Relaxed crystal structures

In2NbO5 (P63/mmc), relaxed in r2SCAN:
{"group": "P6_3/mmc", "cell": {"a": 3.415, "c": 23.333}, "sites": [["In", "4f", "1/3", "2/3", 0.6086], ["Nb", "2c", "1/3", "2/3", 0.25], ["O", "2d", "1/3", "2/3", 0.75], ["O", "4e", 0, 0, 0.078], ["O", "4f", "1/3", "2/3", 0.1666]]}

In2NbO5 (Cc), relaxed in r2SCAN:
{"group": "Cc", "cell": {"a": 29.064, "b": 5.724, "c": 5.285, "beta": 90.48}, "sites": [["Nb", "4a", 0, 0.1791, 0.25], ["Nb", "4a", 0.1662, 0.1763, 0.2398], ["In", "4a", 0.0848, 0.6807, 0.2499], ["In", "4a", 0.2525, 0.7008, 0.2401], ["In", "4a", 0.3229, 0.2316, 0.2746], ["In", "4a", 0.4188, 0.203, 0.2755], ["O", "4a", 0.9609, 0.088, 0.5443], ["O", "4a", 0.9537, 0.3889, 0.1262], ["O", "4a", 0.0327, 0.1124, 0.9292], ["O", "4a", 0.0413, 0.3791, 0.4069], ["O", "4a", 0.128, 0.1016, 0.5415], ["O", "4a", 0.1213, 0.3834, 0.0952], ["O", "4a", 0.1983, 0.1123, 0.9158], ["O", "4a", 0.2103, 0.3717, 0.3775], ["O", "4a", 0.2924, 0.0437, 0.5642], ["O", "4a", 0.2959, 0.467, 0.0068]]}

In2NbO5 (Pbcn), relaxed in r2SCAN:
{"group": "Pbcn", "cell": {"a": 29.406, "b": 5.525, "c": 5.415}, "sites": [["In", "8d", 0.047, 0.2618, 0.7508], ["In", "8d", 0.1145, 0.2321, 0.248], ["Nb", "8d", 0.2071, 0.3129, 0.6527], ["O", "8d", 0.1758, 0.4114, 0.3435], ["O", "8d", 0.167, 0.0853, 0.728], ["O", "8d", 0.2554, 0.145, 0.475], ["O", "8d", 0.0835, 0.4972, 0.0045], ["O", "8d", 0.0785, 0.0018, 0.4977]]}

In2NbO5 (Pc), relaxed in r2SCAN:
{"group": "Pc", "cell": {"a": 29.002, "b": 5.716, "c": 5.283, "beta": 90.74}, "sites": [["Nb", "2a", 0, 0.1797, 0.25], ["Nb", "2a", 0.1668, 0.1746, 0.2442], ["Nb", "2a", 0.3333, 0.1747, 0.2335], ["Nb", "2a", 0.4998, 0.1767, 0.2232], ["In", "2a", 0.0852, 0.6807, 0.2528], ["In", "2a", 0.2517, 0.6802, 0.2416], ["In", "2a", 0.4182, 0.6808, 0.231], ["In", "2a", 0.5865, 0.7025, 0.2256], ["In", "2a", 0.6573, 0.2329, 0.2619], ["In", "2a", 0.7535, 0.2472, 0.2648], ["In", "2a", 0.8227, 0.7472, 0.2697], ["In", "2a", 0.9188, 0.7054, 0.2758], ["O", "2a", 0.9604, 0.0858, 0.541], ["O", "2a", 0.9535, 0.3908, 0.1268], ["O", "2a", 0.0326, 0.1129, 0.9296], ["O", "2a", 0.0413, 0.379, 0.4097], ["O", "2a", 0.1281, 0.0999, 0.5455], ["O", "2a", 0.1212, 0.381, 0.1004], ["O", "2a", 0.1997, 0.1105, 0.9235], ["O", "2a", 0.208, 0.3791, 0.3965], ["O", "2a", 0.2947, 0.1005, 0.5352], ["O", "2a", 0.2878, 0.3808, 0.0888], ["O", "2a", 0.3663, 0.1102, 0.913], ["O", "2a", 0.3745, 0.3793, 0.3852], ["O", "2a", 0.4612, 0.1013, 0.5231], ["O", "2a", 0.4546, 0.3836, 0.0768], ["O", "2a", 0.5319, 0.1123, 0.8998], ["O", "2a", 0.5437, 0.3716, 0.3631], ["O", "2a", 0.6267, 0.0424, 0.5495], ["O", "2a", 0.6293, 0.4673, -0.0061], ["O", "2a", 0.7932, -0.0004, 0.5179], ["O", "2a", 0.791, 0.5002, 0.0173]]}

In2NbO5 (Cm), relaxed in r2SCAN:
{"group": "Cm", "cell": {"a": 5.708, "b": 28.973, "c": 5.299, "beta": 91.38}, "sites": [["In", "4b", 0, 0.0474, 0], ["In", "4b", 0.0387, 0.4519, 0.5086], ["In", "4b", 0.081, 0.1241, 0.5369], ["In", "4b", 0.0912, 0.2906, 0.5403], ["Nb", "4b", 0.4603, 0.2923, 0.0416], ["Nb", "4b", 0.4695, 0.1242, 0.0565], ["O", "4b", 0.1491, 0.3317, 0.8848], ["O", "4b", 0.1501, 0.1626, 0.8965], ["O", "4b", 0.1637, 0.2504, 0.1985], ["O", "4b", 0.1943, 0.4181, 0.1793], ["O", "4b", 0.2285, 0.079, 0.2641], ["O", "4b", 0.3376, 0.0844, 0.7855], ["O", "4b", 0.3448, 0.423, 0.6805], ["O", "4b", 0.3773, 0.3257, 0.3448], ["O", "4b", 0.3782, 0.2568, 0.7381], ["O", "4b", 0.3869, 0.1584, 0.3591]]}

In2NbO5 (P2/c), relaxed in r2SCAN:
{"group": "P2/c", "cell": {"a": 28.367, "b": 5.793, "c": 5.263, "beta": 95.83}, "sites": [["In", "2e", 0, 0.6769, 0.25], ["In", "4g", 0.1701, 0.6767, 0.323], ["In", "4g", 0.3413, 0.6888, 0.3996], ["In", "4g", 0.4158, 0.2334, 0.4878], ["In", "2f", 0.5, 0.3738, 0.25], ["Nb", "4g", 0.0851, 0.1734, 0.2864], ["Nb", "4g", 0.2551, 0.1742, 0.3599], ["O", "4g", 0.0485, 0.1058, 0.5818], ["O", "4g", 0.0408, 0.3784, 0.1169], ["O", "4g", 0.1216, 0.1057, 0.9912], ["O", "4g", 0.1294, 0.3783, 0.4558], ["O", "4g", 0.2187, 0.1066, 0.6553], ["O", "4g", 0.2112, 0.3805, 0.1887], ["O", "4g", 0.2917, 0.1048, 1.0656], ["O", "4g", 0.3015, 0.3697, 0.5213], ["O", "4g", 0.3945, 0.0768, 0.8062], ["O", "4g", 0.3871, 0.4561, 0.1992]]}

In2NbO5 (P1), relaxed in r2SCAN:
{"group": "P1", "cell": {"a": 14.795, "b": 5.747, "c": 10.548, "alpha": 90.3, "beta": 90.6, "gamma": 78.95}, "sites": [["In", "1a", 0, 0.185, 0.125], ["Nb", "1a", -0.0002, 0.1669, 0.6176], ["Nb", "1a", 0.0037, 0.7922, 0.3696], ["Nb", "1a", 0.004, 0.8157, 0.8709], ["Nb", "1a", 0.3342, 0.0053, 0.1182], ["Nb", "1a", 0.3342, -0.0002, 0.6206], ["Nb", "1a", 0.3344, 0.6481, 0.3727], ["Nb", "1a", 0.332, 0.6529, 0.8717], ["In", "1a", 0.1666, 0.586, 0.1259], ["In", "1a", 0.169, 0.5778, 0.6242], ["In", "1a", 0.1686, 0.2217, 0.3697], ["In", "1a", 0.1665, 0.2283, 0.8723], ["Nb", "1a", 0.5063, 0.4272, 0.1179], ["In", "1a", 0.5058, 0.4466, 0.6196], ["In", "1a", 0.5052, 0.0573, 0.3761], ["In", "1a", 0.4995, 0.058, 0.8647], ["In", "1a", 0.6575, 0.8769, 0.1333], ["In", "1a", 0.6535, 0.9175, 0.6421], ["In", "1a", 0.6509, 0.4684, 0.3962], ["In", "1a", 0.6614, 0.4545, 0.8753], ["In", "1a", 0.8475, 0.8078, 0.1399], ["In", "1a", 0.844, 0.7716, 0.6382], ["In", "1a", 0.8402, 0.3536, 0.3783], ["In", "1a", 0.8509, 0.3508, 0.8955], ["O", "1a", 0.9092, 0.0806, 0.2666], ["O", "1a", 0.9196, 0.1074, 0.758], ["O", "1a", 0.926, 0.9314, 0.5179], ["O", "1a", 0.9127, 0.9797, -0.0007], ["O", "1a", 0.8994, 0.47, 0.0622], ["O", "1a", 0.9074, 0.4204, 0.5557], ["O", "1a", 0.9104, 0.6265, 0.3122], ["O", "1a", 0.9135, 0.6357, 0.8067], ["O", "1a", 0.0667, 0.0628, 0.4603], ["O", "1a", 0.0687, 0.0611, 0.9496], ["O", "1a", 0.0685, 0.8437, 0.7106], ["O", "1a", 0.0715, 0.8533, 0.2218], ["O", "1a", 0.0911, 0.3587, 0.2144], ["O", "1a", 0.0854, 0.3215, 0.698], ["O", "1a", 0.0877, 0.5644, 0.457], ["O", "1a", 0.0849, 0.5682, 0.9511], ["O", "1a", 0.2676, 0.9561, 0.2742], ["O", "1a", 0.2613, 0.9628, 0.7762], ["O", "1a", 0.2628, 0.7463, 0.5257], ["O", "1a", 0.2606, 0.7539, 0.0261], ["O", "1a", 0.248, 0.248, 0.0449], ["O", "1a", 0.2452, 0.2406, 0.5449], ["O", "1a", 0.2524, 0.4821, 0.2969], ["O", "1a", 0.2468, 0.4836, 0.7971], ["O", "1a", 0.4021, 0.9028, 0.4625], ["O", "1a", 0.4018, 0.9009, 0.9608], ["O", "1a", 0.4028, 0.685, 0.7155], ["O", "1a", 0.411, 0.6583, 0.2031], ["O", "1a", 0.4234, 0.1562, 0.1898], ["O", "1a", 0.4213, 0.1607, 0.6892], ["O", "1a", 0.4245, 0.4099, 0.442], ["O", "1a", 0.4236, 0.4163, 0.9516], ["O", "1a", 0.595, 0.7834, 0.2912], ["O", "1a", 0.5975, 0.7752, 0.7997], ["O", "1a", 0.5865, 0.6726, 0.5436], ["O", "1a", 0.5891, 0.5982, 0.0465], ["O", "1a", 0.5728, 0.1349, 0.0269], ["O", "1a", 0.5968, 0.1785, 0.5065], ["O", "1a", 0.5773, 0.2965, 0.2576], ["O", "1a", 0.5896, 0.2519, 0.7632]]}

In2NbO5 (P21/c), relaxed in r2SCAN:
{"group": "P2_1/c", "cell": {"a": 14.802, "b": 5.489, "c": 5.524, "beta": 91.25}, "sites": [["Nb", "4e", 0.0918, 0.0711, 0.8759], ["In", "4e", 0.2745, 0.5218, 0.9843], ["In", "4e", 0.4066, 0.0118, 0.9949], ["O", "4e", 0.0126, 0.1326, 0.1808], ["O", "4e", 0.1485, 0.1428, 0.5604], ["O", "4e", 0.1754, 0.8551, -0.0328], ["O", "4e", 0.3458, 0.7518, 0.7385], ["O", "4e", 0.3341, 0.2526, 0.7442]]}

In2NbO5 (Pc), relaxed in r2SCAN:
{"group": "Pc", "cell": {"a": 29.324, "b": 5.71, "c": 5.433, "beta": 93.13}, "sites": [["Nb", "2a", 0, 0.8336, 0.863], ["Nb", "2a", 0.1694, 0.8395, 0.699], ["Nb", "2a", 0.339, 0.8401, 0.9653], ["Nb", "2a", 0.5087, 0.8351, 0.7975], ["In", "2a", 0.0821, 0.6603, 0.3759], ["In", "2a", 0.2517, 0.6578, 0.2359], ["In", "2a", 0.4212, 0.6595, 0.4761], ["In", "2a", 0.5927, 0.6876, 0.3253], ["In", "2a", 0.6613, 0.2297, 0.3028], ["In", "2a", 0.7572, 0.2467, 0.3333], ["In", "2a", 0.824, 0.7467, 0.3529], ["In", "2a", 0.9199, 0.6941, 0.3757], ["O", "2a", 0.0319, 0.8793, 0.5536], ["O", "2a", 0.2004, 0.8769, 0.0286], ["O", "2a", 0.3699, 0.877, 0.6533], ["O", "2a", 0.5394, 0.8785, 0.1319], ["O", "2a", 0.0427, 0.6335, 0.0254], ["O", "2a", 0.2134, 0.64, 0.5637], ["O", "2a", 0.383, 0.6403, 0.1255], ["O", "2a", 0.5546, 0.6412, 0.6819], ["O", "2a", 0.1223, 0.6108, 0.7216], ["O", "2a", 0.1318, 0.9151, 0.3764], ["O", "2a", 0.2919, 0.6112, 0.9152], ["O", "2a", 0.3011, 0.9154, 0.2645], ["O", "2a", 0.4615, 0.6081, 0.8201], ["O", "2a", 0.4712, 0.9155, 0.4814], ["O", "2a", 0.6342, 0.9461, 0.4934], ["O", "2a", 0.6364, 0.4605, 0.5674], ["O", "2a", 0.7973, 0, 0.595], ["O", "2a", 0.7946, 0.4999, 0.0943], ["O", "2a", 0.9628, 0.903, 0.1599], ["O", "2a", 0.9549, 0.6175, 0.7371]]}

In2NbO5 (Cmm2), relaxed in r2SCAN:
{"group": "Cmm2", "cell": {"a": 3.875, "b": 33.698, "c": 3.94}, "sites": [["Nb", "4e", 0, 0.2102, 0.04], ["In", "4e", 0, 0.0986, -0.0502], ["In", "4e", 0, 0.459, 0.4538], ["O", "4e", 0, 0.2751, 0.0829], ["O", "4e", 0, 0.2113, 0.5845], ["O", "4e", 0, 0.1545, 1.0956], ["O", "4e", 0, 0.0706, 0.4567], ["O", "4e", 0, 0.4299, -0.0468]]}

In2NbO5 (Pbcn), relaxed in r2SCAN:
{"group": "Pbcn", "cell": {"a": 29.329, "b": 5.51, "c": 5.347}, "sites": [["In", "8d", 0.0471, 0.2648, 0.747], ["Nb", "8d", 0.1247, 0.1923, 0.19], ["In", "8d", 0.2165, 0.2789, 0.7614], ["O", "8d", 0.0792, 0.066, 0.4543], ["O", "8d", 0.0784, 0.4174, 0.0783], ["O", "8d", 0.1526, 0.1192, 0.8621], ["O", "8d", 0.1677, 0.3824, 0.3226], ["O", "8d", 0.2448, 0.0078, 0.5187]]}

In2NbO5 (C2/c), relaxed in r2SCAN:
{"group": "C2/c", "cell": {"a": 8.101, "b": 21.98, "c": 5.118, "beta": 111.53}, "sites": [["In", "8f", 0.1352, 0.1758, 0.013], ["In", "8f", 0.1695, 0.0497, 0.5412], ["Nb", "4e", 0, 0.3199, 0.25], ["Nb", "4e", 0, 0.5813, 0.25], ["O", "4e", 0, 0.1163, 0.25], ["O", "4e", 0, 0.9797, 0.25], ["O", "8f", 0.1384, 0.3467, 0.6345], ["O", "8f", 0.153, 0.2668, 0.1746], ["O", "8f", 0.1582, 0.3936, 0.1368], ["O", "8f", 0.1673, 0.4713, 0.6988]]}
